Relaxed surfaces of ZrVC2 (R-3m)

Miller indices refer to the conventional cell with roughly a = 3.1 Å, c = 15.3 Å. A slab's termination, or an adsorbate's site, needn't be the most stable one. Unless it was free, the lattice is the bulk crystal's, which may come from another functional.

A (10-14) slab (14 C, 7 V and 7 Zr atoms), relaxed in r2SCAN:
28
Lattice="3.1382 0 0 0 6.2622 0 0 0 28.4548" pbc="T T F"
C 0 3.265 7.531
Zr 1.569 1.532 7.566
C 0 6.128 7.602
V 1.569 4.708 7.807
C 1.569 4.773 9.712
V 0 0.023 9.833
C 1.569 1.432 9.808
Zr 0 3.067 9.835
C 0 0.098 11.928
V 1.569 1.554 12.007
Zr 1.569 4.685 12.016
C 0 3.009 12.101
C 1.569 1.674 14.147
Zr 0 0 14.227
V 0 3.131 14.227
C 1.569 4.588 14.308
Zr 1.569 1.578 16.439
C 0 3.253 16.354
V 1.569 4.709 16.448
C 0 6.164 16.527
Zr 0 3.195 18.62
C 1.569 4.83 18.647
V 0 6.239 18.622
C 1.569 1.489 18.743
V 1.569 1.554 20.648
C 0 0.134 20.852
C 0 2.998 20.924
Zr 1.569 4.73 20.889
